Relaxed structures: P3221 CaIr2P2(10-10) on Fdd2 TiP2S6(110)

3 cells of CaIr2P2(10-10) on 1 of TiP2S6(110), with [1-210] along [1-10]; the film is strained by +2.0% and −0.3% in the plane and −1.0% along its normal. The learned potential PET-MAD placed the film on the substrate, for up to three pairs of terminations. DFT then relaxed up to 6 Å on each side of the interface, with the rest of the substrate held and the rest of the film rigid, and the same atoms of each slab alone.

The interface (36 Ca, 72 Ir, 96 P, 72 S and 12 Ti atoms), relaxed in r2SCAN+rVV10:
288
Lattice="6.7234 0 0 0 21.0637 0 0 0 56" pbc="T T F"
S 5.022 15.742 6.772
S 4.814 12.388 7.009
S 1.912 14.223 7.022
P 3.812 14.361 7.35
S 1.493 6.889 7.439
S 1.943 10.344 7.437
S 4.95 8.815 7.497
P 1.526 8.688 8.477
Ti 4.107 10.923 8.486
P 6.114 8.797 9.122
Ti 1.368 6.149 9.635
P 4.075 14.108 9.572
S 0.266 4.04 10.001
S 3.133 12.355 10.112
S 6.043 14.176 10.139
S 2.817 1.649 10.17
S 3.351 4.986 10.213
S 5.968 7.073 10.235
S 2.458 8.289 10.227
S 5.829 10.478 10.159
S 0.046 20.786 10.31
S 3.131 19.415 10.448
S 6.518 17.447 10.461
S 3.189 15.631 10.584
P 2.095 3.449 10.672
P 6.372 19.184 11.475
Ti 5.274 15.76 11.745
Ti 1.937 21.037 11.819
P 4.254 19.194 12.112
P 2.033 3.409 12.896
S 0.65 15.524 13.076
S 4.094 17.452 13.111
S 0.743 19.42 13.17
S 3.992 3.622 13.333
S 0.572 12.186 13.343
S 3.872 20.79 13.279
S 1.149 1.654 13.398
S 4.451 14.154 13.409
S 4.572 10.259 13.462
S 4.35 6.92 13.631
S 0.977 8.888 13.572
S 1.07 4.993 13.666
P 6.41 13.94 13.845
P 4.195 8.674 14.636
Ti 3.138 5.261 14.942
Ti 6.5 10.526 14.942
P 2.082 8.674 15.247
P 6.59 13.94 16.038
S 5.207 4.993 16.218
S 1.927 6.92 16.253
S 5.3 8.888 16.312
S 1.705 10.259 16.422
S 5.128 1.654 16.486
S 5.705 12.186 16.54
S 1.826 14.154 16.475
S 2.284 3.622 16.551
S 2.405 20.79 16.604
S 5.534 19.42 16.714
S 5.627 15.524 16.808
S 2.183 17.452 16.773
P 4.244 3.409 16.988
P 2.028 19.206 17.778
Ti 0.972 15.792 18.084
Ti 4.333 21.058 18.084
P 6.638 19.206 18.39
P 4.423 3.409 19.18
S 3.04 15.524 19.36
S 6.484 17.452 19.395
S 3.133 19.42 19.454
S 6.382 3.622 19.617
S 2.962 12.186 19.628
S 6.262 20.79 19.564
S 3.538 1.654 19.682
S 0.239 10.259 19.746
S 0.118 14.154 19.693
S 3.46 4.993 19.95
S 0.016 6.92 19.915
S 3.367 8.888 19.856
P 2.077 13.94 20.13
P 6.577 8.672 20.919
Ti 5.543 5.278 21.211
Ti 2.145 10.514 21.221
P 4.465 8.687 21.539
S 0.944 5.037 22.332
P 2.762 13.649 22.304
S 4.721 20.613 22.424
S 4.329 6.93 22.55
S 1.159 19.275 22.507
S 0.708 1.773 22.603
S 0.959 8.86 22.596
S 4.077 10.262 22.728
S 1.386 12.147 22.749
S 4.711 3.8 22.916
S 4.612 17.171 22.883
P 6.696 3.566 23.322
S 1.942 15.109 23.635
P 4.388 19.035 23.59
Ti 6.522 0.064 23.998
P 2.25 19.215 24.145
S 5.343 14.328 24.461
Ti 3.74 15.889 24.801
S 2.006 21.004 25.118
S 5.442 1.582 25.178
S 5.648 19.077 25.269
S 0.265 6.141 25.424
S 2.146 17.693 25.547
P 0.241 3.912 25.583
S 2.215 3.406 25.703
Ir 5.026 13.899 26.63
Ir 5.145 20.907 26.712
Ir 5.371 6.951 26.817
Ca 2.476 5.728 27.131
Ca 2.387 12.759 27.259
P 3.809 15.519 27.505
Ca 2.385 19.701 27.457
P 4.021 8.41 27.74
P 4.028 1.407 27.798
P 5.211 5.405 28.344
P 5.163 12.45 28.291
P 5.172 19.4 28.354
Ir 4.158 3.403 28.827
P 1.826 10.067 28.835
Ir 4.129 10.419 28.797
P 1.861 3.048 28.912
Ir 4.118 17.404 28.862
P 1.836 17.096 28.979
Ca 6.226 15.071 29.417
Ir 0.273 4.484 29.531
Ir 0.229 11.519 29.49
Ir 2.681 15.061 29.537
Ir 2.729 1.032 29.625
Ca 6.337 1.019 29.558
Ir 2.722 8.059 29.588
Ca 6.339 8.061 29.559
Ir 0.23 18.543 29.58
P 1.816 5.991 30.198
P 1.768 13.013 30.195
P 1.77 20.036 30.266
Ir 4.137 5.715 30.399
Ir 4.106 12.723 30.372
Ir 4.098 19.737 30.407
P 5.274 3.685 30.838
P 5.251 10.696 30.817
P 5.234 17.708 30.855
P 4.023 0.729 31.549
P 4.006 7.765 31.534
P 4.006 14.776 31.493
Ca 2.418 3.393 31.84
Ca 2.373 10.403 31.785
Ca 2.397 17.398 31.854
Ir 2.023 6.904 32.316
Ir 2.023 13.922 32.309
Ir 2.037 20.957 32.34
Ir 5.403 2.192 32.504
Ir 5.403 9.213 32.504
Ir 5.403 16.235 32.504
Ca 5.73 5.731 32.977
Ca 5.73 12.752 32.977
Ca 5.73 19.773 32.977
P 0.661 1.341 33.311
P 0.661 8.362 33.311
P 0.661 15.383 33.311
P 1.838 5.443 33.996
P 1.838 12.465 33.996
P 1.838 19.486 33.996
Ir 0.739 3.389 34.455
Ir 0.739 10.41 34.455
Ir 0.739 17.431 34.455
P 5.138 3.102 34.589
P 5.138 10.123 34.589
P 5.138 17.144 34.589
Ca 2.985 1.045 35.242
Ir 6.102 1.045 35.23
Ir 3.571 4.55 35.239
Ca 2.985 8.067 35.242
Ir 6.102 8.066 35.23
Ir 3.571 11.571 35.239
Ca 2.985 15.088 35.242
Ir 6.102 15.087 35.23
Ir 3.571 18.592 35.239
P 5.138 6.006 35.881
P 5.138 13.027 35.881
P 5.138 20.049 35.881
Ir 0.736 5.727 36.022
Ir 0.736 12.748 36.022
Ir 0.736 19.769 36.022
P 1.829 3.674 36.491
P 1.829 10.695 36.491
P 1.829 17.716 36.491
P 0.645 0.761 37.161
P 0.645 7.783 37.161
P 0.645 14.804 37.161
Ca 5.733 3.389 37.498
Ca 5.733 10.41 37.498
Ca 5.733 17.431 37.498
Ir 5.397 6.915 37.969
Ir 5.397 13.936 37.969
Ir 5.397 20.957 37.969
Ir 2.042 2.192 38.154
Ir 2.042 9.213 38.154
Ir 2.042 16.235 38.154
Ca 2.368 5.731 38.627
Ca 2.368 12.752 38.627
Ca 2.368 19.773 38.627
P 4.023 1.341 38.961
P 4.023 8.362 38.961
P 4.023 15.383 38.961
P 5.2 5.443 39.646
P 5.2 12.465 39.646
P 5.2 19.486 39.646
Ir 4.101 3.389 40.105
Ir 4.101 10.41 40.105
Ir 4.101 17.431 40.105
P 1.776 3.102 40.239
P 1.776 10.123 40.239
P 1.776 17.144 40.239
Ir 2.74 1.045 40.88
Ca 6.347 1.045 40.892
Ir 0.209 4.55 40.889
Ir 2.74 8.066 40.88
Ca 6.347 8.067 40.892
Ir 0.209 11.571 40.889
Ir 2.74 15.087 40.88
Ca 6.347 15.088 40.892
Ir 0.209 18.592 40.889
P 1.776 6.006 41.531
P 1.776 13.027 41.531
P 1.776 20.049 41.531
Ir 4.097 5.727 41.672
Ir 4.097 12.748 41.672
Ir 4.097 19.769 41.672
P 5.191 3.674 42.141
P 5.191 10.695 42.141
P 5.191 17.716 42.141
P 4.007 0.761 42.811
P 4.007 7.783 42.811
P 4.007 14.804 42.811
Ca 2.372 3.389 43.148
Ca 2.372 10.41 43.148
Ca 2.372 17.431 43.148
Ir 2.035 6.915 43.619
Ir 2.035 13.936 43.619
Ir 2.035 20.957 43.619
Ir 5.403 2.192 43.804
Ir 5.403 9.213 43.804
Ir 5.403 16.235 43.804
Ca 5.676 5.758 44.361
Ca 5.676 12.78 44.361
Ca 5.676 19.801 44.361
P 0.672 1.351 44.616
P 0.672 8.373 44.616
P 0.672 15.394 44.616
P 1.807 5.421 45.258
P 1.807 12.442 45.258
P 1.807 19.463 45.258
Ir 0.697 3.402 45.711
Ir 0.697 10.423 45.711
Ir 0.697 17.444 45.711
P 5.069 3.109 45.873
P 5.069 10.13 45.873
P 5.069 17.151 45.873
Ir 5.99 1.049 46.47
Ir 3.536 4.583 46.528
Ir 5.99 8.071 46.47
Ir 3.536 11.604 46.528
Ir 5.99 15.092 46.47
Ir 3.536 18.625 46.528
Ca 2.866 1.042 46.674
Ca 2.866 8.063 46.674
Ca 2.866 15.084 46.674
Ir 0.678 5.737 47.254
P 5.067 6.082 47.34
Ir 0.678 12.758 47.254
P 5.067 13.103 47.34
Ir 0.678 19.779 47.254
P 5.067 20.124 47.34
P 1.79 3.794 47.823
P 1.79 10.815 47.823
P 1.79 17.837 47.823
P 0.446 0.634 48.475
P 0.446 7.655 48.475
P 0.446 14.677 48.475
Ca 5.753 3.371 48.642
Ca 5.753 10.392 48.642
Ca 5.753 17.413 48.642
Ir 1.679 2.234 49.282
Ir 1.679 9.255 49.282
Ir 1.679 16.276 49.282

The strained slab of P3221 CaIr2P2(10-10) alone (36 Ca, 72 Ir and 72 P atoms), relaxed in r2SCAN+rVV10:
180
Lattice="6.7234 0 0 0 21.0637 0 0 0 35.84" pbc="T T F"
Ir 5.112 6.901 6.681
Ir 5.112 13.922 6.681
Ir 5.112 20.943 6.681
Ca 2.504 5.766 7.336
Ca 2.504 12.787 7.336
Ca 2.504 19.808 7.336
P 3.878 1.492 7.428
P 3.878 8.513 7.428
P 3.878 15.534 7.428
P 5.303 5.343 8.139
P 5.303 12.364 8.139
P 5.303 19.385 8.139
P 1.856 3.075 8.735
Ir 4.161 3.398 8.675
P 1.856 10.096 8.735
Ir 4.161 10.42 8.675
P 1.856 17.117 8.735
Ir 4.161 17.441 8.675
Ca 6.309 1.06 9.35
Ca 6.309 8.082 9.35
Ca 6.309 15.103 9.349
Ir 2.756 1.063 9.436
Ir 0.29 4.527 9.441
Ir 2.756 8.084 9.436
Ir 0.29 11.548 9.441
Ir 2.756 15.105 9.436
Ir 0.29 18.569 9.441
P 1.837 6.024 10.112
P 1.837 13.045 10.112
P 1.837 20.066 10.112
Ir 4.184 5.729 10.21
Ir 4.184 12.751 10.21
Ir 4.184 19.772 10.21
P 5.281 3.694 10.697
P 5.281 10.715 10.697
P 5.281 17.736 10.697
P 4.081 0.752 11.37
P 4.081 7.774 11.37
P 4.081 14.795 11.37
Ca 2.445 3.386 11.668
Ca 2.445 10.407 11.668
Ca 2.445 17.429 11.668
Ir 2.104 6.937 12.187
Ir 2.104 13.959 12.187
Ir 2.104 20.98 12.187
Ir 5.464 2.213 12.359
Ir 5.464 9.234 12.359
Ir 5.464 16.255 12.359
Ca 5.791 5.752 12.832
Ca 5.791 12.773 12.832
Ca 5.791 19.794 12.832
P 0.722 1.361 13.166
P 0.722 8.383 13.166
P 0.722 15.404 13.166
P 1.899 5.464 13.85
P 1.899 12.485 13.85
P 1.899 19.507 13.85
Ir 0.8 3.41 14.309
Ir 0.8 10.431 14.309
Ir 0.8 17.452 14.309
P 5.199 3.122 14.444
P 5.199 10.143 14.444
P 5.199 17.165 14.444
Ca 3.046 1.066 15.097
Ir 6.163 1.066 15.085
Ir 3.632 4.571 15.094
Ca 3.046 8.087 15.097
Ir 6.163 8.087 15.085
Ir 3.632 11.592 15.094
Ca 3.046 15.109 15.097
Ir 6.163 15.108 15.085
Ir 3.632 18.613 15.094
P 5.199 6.027 15.736
P 5.199 13.048 15.736
P 5.199 20.069 15.736
Ir 0.797 5.747 15.877
Ir 0.797 12.769 15.877
Ir 0.797 19.79 15.877
P 1.89 3.695 16.346
P 1.89 10.716 16.346
P 1.89 17.737 16.346
P 0.706 0.782 17.016
P 0.706 7.803 17.016
P 0.706 14.825 17.016
Ca 5.794 3.409 17.353
Ca 5.794 10.431 17.353
Ca 5.794 17.452 17.353
Ir 5.458 6.936 17.824
Ir 5.458 13.957 17.824
Ir 5.458 20.978 17.824
Ir 2.103 2.213 18.009
Ir 2.103 9.234 18.009
Ir 2.103 16.255 18.009
Ca 2.429 5.752 18.482
Ca 2.429 12.773 18.482
Ca 2.429 19.794 18.482
P 4.084 1.361 18.816
P 4.084 8.383 18.816
P 4.084 15.404 18.816
P 5.261 5.464 19.5
P 5.261 12.485 19.5
P 5.261 19.507 19.5
Ir 4.162 3.41 19.959
Ir 4.162 10.431 19.959
Ir 4.162 17.452 19.959
P 1.837 3.122 20.094
P 1.837 10.143 20.094
P 1.837 17.165 20.094
Ir 2.801 1.066 20.735
Ca 6.408 1.066 20.747
Ir 0.27 4.571 20.744
Ir 2.801 8.087 20.735
Ca 6.408 8.087 20.747
Ir 0.27 11.592 20.744
Ir 2.801 15.108 20.735
Ca 6.408 15.109 20.747
Ir 0.27 18.613 20.744
P 1.837 6.027 21.386
P 1.837 13.048 21.386
P 1.837 20.069 21.386
Ir 4.158 5.747 21.526
Ir 4.158 12.769 21.526
Ir 4.158 19.79 21.526
P 5.252 3.695 21.995
P 5.252 10.716 21.995
P 5.252 17.737 21.995
P 4.068 0.782 22.666
P 4.068 7.803 22.666
P 4.068 14.825 22.666
Ca 2.433 3.409 23.003
Ca 2.433 10.431 23.003
Ca 2.433 17.452 23.003
Ir 2.096 6.936 23.474
Ir 2.096 13.957 23.474
Ir 2.096 20.978 23.474
Ir 5.464 2.213 23.659
Ir 5.464 9.234 23.659
Ir 5.464 16.255 23.659
Ca 5.737 5.779 24.216
Ca 5.737 12.8 24.216
Ca 5.737 19.822 24.216
P 0.733 1.372 24.471
P 0.733 8.393 24.471
P 0.733 15.415 24.471
P 1.868 5.442 25.113
P 1.868 12.463 25.113
P 1.868 19.484 25.113
Ir 0.758 3.422 25.565
Ir 0.758 10.444 25.565
Ir 0.758 17.465 25.565
P 5.13 3.13 25.728
P 5.13 10.151 25.728
P 5.13 17.172 25.728
Ir 6.051 1.07 26.325
Ir 6.051 8.091 26.325
Ir 6.051 15.113 26.325
Ir 3.597 4.604 26.383
Ir 3.597 11.625 26.383
Ir 3.597 18.646 26.383
Ca 2.927 1.063 26.529
Ca 2.927 8.084 26.529
Ca 2.927 15.105 26.529
Ir 0.739 5.757 27.109
Ir 0.739 12.779 27.109
Ir 0.739 19.8 27.109
P 5.128 6.103 27.194
P 5.128 13.124 27.194
P 5.128 20.145 27.194
P 1.851 3.815 27.678
P 1.851 10.836 27.678
P 1.851 17.857 27.678
P 0.506 0.655 28.33
P 0.506 7.676 28.33
P 0.506 14.697 28.33
Ca 5.814 3.392 28.497
Ca 5.814 10.413 28.497
Ca 5.814 17.434 28.497
Ir 1.74 2.255 29.137
Ir 1.74 9.276 29.137
Ir 1.74 16.297 29.137
